Relaxed structures: P63/mmc Co(10-11) on P3121 BeF2(10-10)

4 cells of Co(10-11) on 2 of BeF2(10-10), with [1-210] along [0001]; the film is strained by +3.3% and +1.7% in the plane and −2.7% along its normal. The learned potential PET-MAD placed the film on the substrate, for up to three pairs of terminations. DFT then relaxed up to 6 Å on each side of the interface, with the rest of the substrate held and the rest of the film rigid, and the same atoms of each slab alone.

The interface (Be30Co56F60), relaxed in r2SCAN+rVV10:
146
Lattice="0 5.0933 0 -9.2256 0 0 0 0 46.08" pbc="T T F"
F -5.277 0.493 6.872
F -0.664 0.493 6.872
Be -4.707 1.45 7.725
Be -0.094 1.45 7.725
F -5.302 2.797 8.055
F -0.689 2.797 8.055
F -8.145 1.13 8.643
F -3.532 1.13 8.643
F -7.257 3.918 9.196
F -2.644 3.918 9.196
Be -5.827 3.399 9.38
Be -1.214 3.399 9.38
Be -8.124 5.08 9.699
Be -3.511 5.08 9.699
F -4.952 4.565 9.892
F -0.339 4.565 9.892
F -5.798 2.254 10.433
F -1.186 2.254 10.433
F -7.595 0.557 11.026
F -2.982 0.557 11.026
Be -6.709 1.712 11.56
Be -2.096 1.712 11.56
F -7.622 2.866 12.048
F -3.009 2.866 12.048
F -5.837 1.166 12.711
F -1.224 1.166 12.711
F -4.993 3.927 13.198
F -0.38 3.927 13.198
Be -8.171 3.396 13.392
Be -3.558 3.396 13.392
Be -5.864 0 13.733
Be -1.252 0 13.733
F -7.3 4.562 13.927
F -2.687 4.562 13.927
F -8.143 2.229 14.414
F -3.531 2.229 14.414
F -5.315 0.531 15.073
F -0.702 0.531 15.073
Be -9.029 1.698 15.56
Be -4.416 1.698 15.56
F -5.315 2.864 16.047
F -0.702 2.864 16.047
F -8.143 1.166 16.706
F -3.531 1.166 16.706
F -7.3 3.927 17.193
F -2.687 3.927 17.193
Be -5.864 3.396 17.387
Be -1.252 3.396 17.387
Be -8.171 0 17.728
Be -3.558 0 17.728
F -4.993 4.562 17.922
F -0.38 4.562 17.922
F -5.837 2.229 18.409
F -1.224 2.229 18.409
F -7.621 0.531 19.068
F -3.008 0.531 19.068
Be -6.723 1.698 19.555
Be -2.11 1.698 19.555
F -7.621 2.864 20.042
F -3.008 2.864 20.042
F -5.837 1.166 20.701
F -1.224 1.166 20.701
F -4.997 3.929 21.15
F -0.387 3.914 21.138
Be -8.182 3.388 21.385
Be -3.565 3.402 21.372
Be -5.869 5.082 21.699
Be -1.252 5.07 21.692
F -7.307 4.56 21.898
F -2.696 4.57 21.894
F -3.549 2.252 22.412
F -8.188 2.255 22.457
F -5.313 0.536 23.03
F -0.679 0.469 23.035
Be -9.163 1.726 23.541
Be -4.517 1.771 23.513
F -0.987 2.849 23.796
F -5.503 2.947 23.781
F -8.416 1.295 24.847
F -3.687 1.327 24.766
F -7.558 4.062 24.962
Be -6.123 3.509 25.081
F -2.959 4.014 25.072
Be -1.569 3.299 25.153
F -5.307 4.778 25.567
Be -8.434 0.005 25.715
Be -3.808 0.07 25.657
F -0.646 4.465 25.701
F -1.504 2.11 26.079
F -5.998 2.418 26.104
Co -5.225 0.192 27.892
Co -0.691 1.639 27.861
Co -5.282 2.816 27.914
Co -0.55 4.307 27.955
Co -7.724 0.33 28.259
Co -3.166 1.62 28.333
Co -3.13 4.206 28.306
Co -7.765 2.858 28.354
Co -1.631 0.374 29.703
Co -6.231 1.561 29.684
Co -1.642 2.921 29.678
Co -6.255 4.134 29.707
Co -4.115 0.345 30.122
Co -8.754 1.606 30.082
Co -4.119 2.899 30.116
Co -8.727 4.16 30.126
Co -7.256 0.342 31.556
Co -2.634 1.63 31.561
Co -7.248 2.866 31.553
Co -2.639 4.165 31.561
Co -0.483 0.344 31.95
Co -5.094 1.619 31.942
Co -0.482 2.886 31.935
Co -5.105 4.162 31.947
Co -3.656 0.342 33.432
Co -8.268 1.615 33.432
Co -3.656 2.889 33.432
Co -8.268 4.162 33.432
Co -6.133 0.342 33.738
Co -1.52 1.615 33.738
Co -6.133 2.889 33.738
Co -1.52 4.162 33.738
Co -0.065 0.342 35.266
Co -4.678 1.615 35.266
Co -0.065 2.889 35.266
Co -4.678 4.162 35.266
Co -2.542 0.342 35.571
Co -7.155 1.615 35.571
Co -2.542 2.889 35.571
Co -7.155 4.162 35.571
Co -5.7 0.342 37.099
Co -1.088 1.615 37.099
Co -5.7 2.889 37.099
Co -1.088 4.162 37.099
Co -8.177 0.342 37.404
Co -3.564 1.615 37.404
Co -8.177 2.889 37.404
Co -3.564 4.162 37.404
Co -2.11 0.342 38.932
Co -6.723 1.615 38.932
Co -2.11 2.889 38.932
Co -6.723 4.162 38.932
Co -4.587 0.342 39.237
Co -9.2 1.615 39.237
Co -4.587 2.889 39.237
Co -9.2 4.162 39.237

The strained slab of P63/mmc Co(10-11) alone (Co56), relaxed in r2SCAN+rVV10:
56
Lattice="0 5.0933 0 -9.2256 0 0 0 0 25.6" pbc="T T F"
Co -5.271 0.344 7.171
Co -0.658 1.617 7.171
Co -5.271 2.89 7.171
Co -0.658 4.164 7.171
Co -7.68 0.344 7.471
Co -3.067 1.617 7.471
Co -7.68 2.89 7.471
Co -3.067 4.164 7.471
Co -1.676 0.344 8.949
Co -6.289 1.617 8.949
Co -1.676 2.89 8.949
Co -6.289 4.164 8.949
Co -4.136 0.344 9.286
Co -8.749 1.617 9.286
Co -4.136 2.89 9.286
Co -8.749 4.164 9.286
Co -7.296 0.344 10.787
Co -2.683 1.617 10.787
Co -7.296 2.89 10.787
Co -2.683 4.164 10.787
Co -0.516 0.344 11.142
Co -5.128 1.617 11.142
Co -0.516 2.89 11.142
Co -5.128 4.164 11.142
Co -3.694 0.344 12.647
Co -8.307 1.617 12.647
Co -3.694 2.89 12.647
Co -8.307 4.164 12.647
Co -6.171 0.344 12.953
Co -1.558 1.617 12.953
Co -6.171 2.89 12.953
Co -1.558 4.164 12.953
Co -0.104 0.344 14.481
Co -4.717 1.617 14.481
Co -0.104 2.89 14.481
Co -4.717 4.164 14.481
Co -2.581 0.344 14.786
Co -7.193 1.617 14.786
Co -2.581 2.89 14.786
Co -7.193 4.164 14.786
Co -5.739 0.344 16.314
Co -1.126 1.617 16.314
Co -5.739 2.89 16.314
Co -1.126 4.164 16.314
Co -8.216 0.344 16.619
Co -3.603 1.617 16.619
Co -8.216 2.89 16.619
Co -3.603 4.164 16.619
Co -2.148 0.344 18.147
Co -6.761 1.617 18.147
Co -2.148 2.89 18.147
Co -6.761 4.164 18.147
Co -4.625 0.344 18.452
Co -0.013 1.617 18.452
Co -4.625 2.89 18.452
Co -0.013 4.164 18.452

The interface (Be30Co56F60), relaxed in r2SCAN+rVV10:
146
Lattice="0 5.0933 0 -9.2256 0 0 0 0 46.08" pbc="T T F"
F -8.083 1.489 7.075
F -3.471 1.489 7.075
F -6.981 4.191 7.226
F -2.368 4.191 7.226
Be -7.955 0.248 7.796
Be -3.342 0.248 7.796
Be -5.816 3.613 7.924
Be -1.203 3.613 7.924
F -4.667 4.516 8.047
F -0.054 4.516 8.047
F -5.814 2.386 8.761
F -1.202 2.386 8.761
F -7.404 0.474 9.279
F -2.792 0.474 9.279
Be -6.707 1.706 9.851
Be -2.094 1.706 9.851
F -7.666 2.815 10.344
F -3.054 2.815 10.344
F -5.822 1.204 11.018
F -1.209 1.204 11.018
F -4.992 3.95 11.474
F -0.379 3.95 11.474
Be -8.176 3.393 11.684
Be -3.563 3.393 11.684
Be -5.865 0.018 12.021
Be -1.253 0.018 12.021
F -7.3 4.562 12.219
F -2.687 4.562 12.219
F -8.143 2.229 12.707
F -3.531 2.229 12.707
F -5.315 0.531 13.365
F -0.702 0.531 13.365
Be -9.029 1.698 13.852
Be -4.416 1.698 13.852
F -5.315 2.864 14.34
F -0.702 2.864 14.34
F -8.143 1.166 14.998
F -3.531 1.166 14.998
F -7.3 3.927 15.486
F -2.687 3.927 15.486
Be -5.864 3.396 15.68
Be -1.252 3.396 15.68
Be -8.171 0 16.02
Be -3.558 0 16.02
F -4.993 4.562 16.214
F -0.38 4.562 16.214
F -5.837 2.229 16.701
F -1.224 2.229 16.701
F -7.621 0.531 17.36
F -3.008 0.531 17.36
Be -6.723 1.698 17.847
Be -2.11 1.698 17.847
F -7.621 2.864 18.334
F -3.008 2.864 18.334
F -5.837 1.166 18.993
F -1.224 1.166 18.993
F -4.993 3.927 19.48
F -0.38 3.927 19.48
Be -8.171 3.396 19.674
Be -3.558 3.396 19.674
Be -5.864 0 20.015
Be -1.252 0 20.015
F -7.3 4.562 20.209
F -2.687 4.562 20.209
F -8.143 2.229 20.696
F -3.531 2.229 20.696
F -5.299 0.513 21.35
F -0.694 0.531 21.353
Be -9.037 1.707 21.847
Be -4.436 1.706 21.82
F -5.368 2.843 22.275
F -0.733 2.847 22.355
F -8.16 1.174 23.005
F -3.567 1.253 23.002
F -7.369 3.89 23.275
F -2.7 4.062 23.388
Be -5.936 3.406 23.586
Be -1.31 3.445 23.655
Be -8.18 5.02 23.925
Be -3.642 0.043 23.969
F -5.084 4.608 24.054
F -0.4 4.579 24.188
F -5.97 2.29 24.681
F -1.448 2.316 24.72
F -7.463 0.314 25.255
F -3.208 0.652 25.354
Be -7.04 1.754 25.638
Be -2.572 2.025 25.709
F -8.241 2.642 25.71
F -3.566 3.147 25.739
Co -8.729 2.263 27.646
Co -4.145 0.836 27.734
Co -4.139 3.368 27.66
Co -8.75 4.815 27.748
Co -1.67 0.935 28.087
Co -6.262 2.173 28.111
Co -1.653 3.456 28.107
Co -6.273 4.729 28.107
Co -7.751 0.944 29.496
Co -3.149 2.177 29.499
Co -7.74 3.462 29.502
Co -3.13 4.707 29.492
Co -5.259 0.908 29.901
Co -0.645 2.182 29.882
Co -5.249 3.469 29.909
Co -0.641 4.725 29.893
Co -2.12 0.907 31.344
Co -2.124 3.451 31.349
Co -6.733 2.189 31.351
Co -6.738 4.735 31.353
Co -8.895 0.912 31.729
Co -4.281 2.182 31.73
Co -8.895 3.457 31.724
Co -4.274 4.731 31.731
Co -5.721 0.911 33.222
Co -1.108 2.184 33.222
Co -5.721 3.457 33.222
Co -1.108 4.731 33.222
Co -3.244 0.911 33.528
Co -7.857 2.184 33.528
Co -3.244 3.457 33.528
Co -7.857 4.731 33.528
Co -0.086 0.911 35.056
Co -4.698 2.184 35.056
Co -0.086 3.457 35.056
Co -4.698 4.731 35.056
Co -6.834 0.911 35.361
Co -2.222 2.184 35.361
Co -6.834 3.457 35.361
Co -2.222 4.731 35.361
Co -3.676 0.911 36.889
Co -8.289 2.184 36.889
Co -3.676 3.457 36.889
Co -8.289 4.731 36.889
Co -1.199 0.911 37.194
Co -5.812 2.184 37.194
Co -1.199 3.457 37.194
Co -5.812 4.731 37.194
Co -7.267 0.911 38.722
Co -2.654 2.184 38.722
Co -7.267 3.457 38.722
Co -2.654 4.731 38.722
Co -4.79 0.911 39.028
Co -0.177 2.184 39.028
Co -4.79 3.457 39.028
Co -0.177 4.731 39.028
